Relaxed surfaces of AlSiLaSrO6 (F-43m)

Miller indices refer to the conventional cell with roughly a = 7.4 Å. A slab's termination, or an adsorbate's site, needn't be the most stable one. Unless it was free, the lattice is the bulk crystal's, which may come from another functional.

A (211) slab (7 Al, 7 La, 42 O, 7 Si and 7 Sr atoms), relaxed in r2SCAN with the first 26 atoms held:
70
Lattice="5.275 0 0 0 12.921 0 0 0 26.3448" pbc="T T F"
Si 0 2.154 11.65
La 0 5.384 11.65
O 2.637 5.416 11.604
Al 0 8.614 11.65
Sr 0 11.844 11.65
O 2.637 11.812 11.695
O 1.279 3.198 12.388
O 3.996 3.198 12.388
O 1.358 9.723 12.434
O 3.917 9.723 12.434
O 0 1.109 13.127
La 2.637 1.077 13.172
Al 2.637 4.307 13.172
O 0 7.505 13.218
Sr 2.637 7.537 13.172
Si 2.637 10.768 13.172
O 1.358 11.812 13.911
O 3.917 11.812 13.911
O 1.279 5.416 13.957
O 3.996 5.416 13.957
O 2.637 9.723 14.65
Al 0 0 14.695
Sr 0 3.23 14.695
O 2.637 3.198 14.741
Si 0 6.461 14.695
La 0 9.691 14.695
O 0.033 3.299 7.563
O 5.269 9.982 7.56
La 0.159 1.281 8.446
Sr 5.273 7.663 8.394
O 2.488 1.217 8.627
Al 0.012 4.433 8.821
O 2.644 7.688 8.759
Si 5.271 10.853 8.859
O 3.937 5.45 9.33
O 1.35 5.46 9.332
O 1.305 11.744 9.278
O 3.994 11.802 9.253
Al 2.649 0.06 10.018
Si 2.641 6.51 10.028
Sr 2.659 3.229 10.107
O 5.254 9.697 10.099
O 0.017 3.215 10.18
La 2.634 9.6 10.152
O 1.256 1.105 10.928
O 4.005 1.125 10.887
O 1.338 7.518 10.873
O 3.94 7.505 10.877
O 1.26 7.528 15.42
O 4.017 7.537 15.418
O 1.323 1.098 15.481
O 3.936 1.081 15.52
O 5.264 5.429 16.166
O 0.012 11.824 16.23
Sr 2.65 11.862 16.217
Si 2.642 2.132 16.305
La 2.633 5.489 16.257
Al 2.639 8.547 16.348
O 3.936 3.145 17.025
O 1.348 3.188 16.999
O 1.287 9.754 17.099
O 3.998 9.765 17.105
Al 5.269 4.212 17.521
Si 0.011 10.692 17.493
O 2.551 1.018 17.641
O 2.641 7.294 17.645
La 0.089 0.985 17.757
Sr 5.273 7.354 18.111
O 0.026 11.686 18.724
O 5.27 5.191 18.863

A (110) slab (4 Al, 4 La, 24 O, 4 Si and 4 Sr atoms), relaxed in r2SCAN:
40
Lattice="5.275 0 0 0 7.46 0 0 0 26.2687" pbc="T T F"
O 1.532 0.109 8.097
O 3.926 3.67 8.112
Sr 2.633 5.594 8.937
La 2.625 1.846 9.014
O 5.248 1.911 9.217
O 5.261 5.541 9.203
Si 5.053 3.733 9.323
Al 0.21 7.452 9.291
O 1.354 3.722 10.145
O 3.833 7.456 10.323
O 4.064 3.757 10.684
O 1.276 7.433 10.746
O 2.639 1.807 11.786
Sr 0 1.855 11.828
Al 2.62 3.731 11.807
La 0.003 5.605 11.84
O 2.638 5.646 11.799
Si 2.664 7.454 11.781
O 4.008 7.445 12.944
O 1.185 3.742 13.008
O 1.452 0.012 13.261
O 3.905 3.715 13.325
La 2.634 1.875 14.429
Sr 2.638 5.585 14.44
Al 0.018 0.001 14.461
O -0.001 1.916 14.47
Si 5.249 3.724 14.488
O 5.274 5.537 14.483
O 1.362 3.703 15.522
O 3.849 0.027 15.585
O 4.08 3.726 15.946
O 1.284 7.452 16.124
Si 2.86 0.003 16.946
Al 2.427 3.722 16.978
O 2.652 1.811 17.065
O 2.664 5.641 17.051
Sr 0.005 1.864 17.332
La 0.013 5.576 17.254
O 1.105 3.839 18.171
O 3.986 7.4 18.157

A (211) slab (7 Al, 7 La, 42 O, 7 Si and 7 Sr atoms), relaxed in r2SCAN with the first 30 atoms held:
70
Lattice="5.275 0 0 0 12.921 0 0 0 27.0379" pbc="T T F"
O 1.358 5.416 11.65
O 3.917 5.416 11.65
O 1.279 11.812 11.604
O 3.996 11.812 11.604
O 0 9.723 12.343
Al 2.637 0 12.388
O 0 3.198 12.434
Sr 2.637 3.23 12.388
Si 2.637 6.461 12.388
La 2.637 9.691 12.388
O 1.358 7.505 13.127
O 3.917 7.505 13.127
O 1.279 1.109 13.172
O 3.996 1.109 13.172
Si 0 2.154 13.911
La 0 5.384 13.911
O 2.637 5.416 13.866
Al 0 8.614 13.911
Sr 0 11.844 13.911
O 2.637 11.812 13.957
O 1.279 3.198 14.65
O 3.996 3.198 14.65
O 1.358 9.723 14.695
O 3.917 9.723 14.695
O 0 1.109 15.388
La 2.637 1.077 15.434
Al 2.637 4.307 15.434
Sr 2.637 7.537 15.434
Si 2.637 10.768 15.434
O 0 7.505 15.479
Sr 0 3.32 7.881
O 2.637 3.411 7.981
Al 0 0.152 8.132
O 1.359 1.169 8.502
O 3.916 1.169 8.502
Si 2.637 2.202 9.262
O 0 5.355 9.292
La 2.637 5.301 9.414
O 0 11.86 9.381
Sr 2.637 11.866 9.398
Al 2.637 8.724 9.471
O 1.343 3.158 10.103
O 3.932 3.158 10.103
O 1.295 9.74 10.13
O 3.98 9.74 10.13
O 2.637 1.062 10.737
O 2.637 7.473 10.836
Al 0 4.316 10.87
Sr 0 7.519 10.872
Si 0 10.742 10.865
La 0 1.12 11.007
O 1.307 11.855 16.134
O 3.968 11.855 16.134
O 1.287 5.363 16.166
O 3.988 5.363 16.166
Al 0 0.061 16.84
O 2.637 9.776 16.818
O 2.637 3.175 16.969
La 0 9.435 16.998
Sr 0 3.255 17.135
Si 0 6.377 17.068
O 1.35 1.076 17.718
O 3.925 1.076 17.718
O 1.254 7.393 17.673
O 4.021 7.393 17.673
Si 2.637 2.014 18.22
O 0 5.288 18.386
La 2.637 5.598 18.43
O 1.868 2.975 19.436
O 3.407 2.975 19.436

A (210) slab (7 Al, 7 La, 42 O, 7 Si and 7 Sr atoms), relaxed in r2SCAN with the first 30 atoms held:
70
Lattice="7.46 0 0 -3.73 8.3405 0 0 0 28.076" pbc="T T F"
Sr 1.865 2.502 11.94
La 5.595 2.502 11.94
O 3.73 6.623 11.916
O 0 6.722 11.965
O 3.73 4.195 12.725
Al 0 0 12.774
O 1.921 0 12.774
Si 3.73 0 12.774
O 5.539 0 12.774
O 0 4.145 12.824
O 3.73 1.618 13.584
O 0 1.718 13.633
Sr -1.865 5.838 13.609
La 1.865 5.838 13.609
Si 0 3.336 14.443
O 1.809 3.336 14.443
Al 3.73 3.336 14.443
O 5.651 3.336 14.443
O 0 7.531 14.393
O 3.73 7.482 14.492
La 1.865 0.834 15.277
Sr 5.595 0.834 15.277
O 0 4.954 15.252
O 3.73 5.054 15.302
O 0 2.527 16.061
O -1.921 6.672 16.111
Al 0 6.672 16.111
O 1.921 6.672 16.111
Si 3.73 6.672 16.111
O 3.73 2.477 16.16
O -0.12 2.968 7.518
O -0.058 0.346 8.573
Sr -1.869 4.482 8.607
Si -0.457 1.893 8.703
La 1.666 4.095 8.71
O 2.27 1.713 8.852
O 5.336 1.811 8.881
O 0.053 5.744 9.335
O 3.708 5.828 9.491
Al 3.775 1.84 9.599
O -0.093 3.013 9.979
La -2.216 7.831 10.106
Sr 1.893 7.493 10.192
O 3.742 3.455 10.263
O 3.758 0.794 11.029
O 1.871 4.941 11.058
O -1.899 4.961 11.062
Si 3.745 5.056 11.112
Al -0.051 5.16 11.145
O -0.032 0.772 11.158
O 3.697 0.054 16.878
La 5.499 4.077 16.927
Sr 1.916 4.108 16.991
O 3.738 8.281 17.017
O 3.748 5.758 17.644
Al -0.001 1.745 17.666
O 1.872 1.607 17.77
O 5.592 1.657 17.789
O -0.024 5.799 17.795
Si 3.726 1.609 17.972
O 0.022 3.333 18.591
O 3.717 3.349 18.632
Sr -1.875 7.588 18.787
La 1.777 7.435 18.911
Si -0.15 4.833 19.193
O 3.786 0.646 19.335
Al 3.965 5.032 19.334
O -1.729 5.026 19.514
O 3.557 6.575 20.047
O 0.982 5.447 20.09

A (100) slab (3 Al, 3 La, 18 O, 3 Si and 3 Sr atoms), relaxed in r2SCAN with the first 10 atoms held:
30
Lattice="5.275 0 0 0 5.275 0 0 0 25.0206" pbc="T T F"
Si 0 0 11.55
O 1.279 1.279 11.55
O 3.996 1.279 11.55
Al 2.637 2.637 11.55
O 1.279 3.996 11.55
O 3.996 3.996 11.55
O 0 0 13.359
La 2.637 0 13.415
Sr 0 2.637 13.415
O 2.637 2.637 13.471
O 1.362 1.39 7.821
O 3.913 1.39 7.821
O 1.362 3.885 7.821
O 3.913 3.885 7.821
Al 0 0 7.866
Si 2.637 2.637 7.958
La 0 2.637 9.529
Sr 2.637 0 9.568
O 0 0 9.747
O 2.637 2.637 9.685
Al 0 0 15.272
O 1.354 1.366 15.328
O 3.921 1.366 15.328
Si 2.637 2.637 15.275
O 1.354 3.909 15.328
O 3.921 3.909 15.328
La 0 2.637 17.003
Sr 2.637 0 17.119
O 2.637 2.637 17.135
O 0 0 17.222
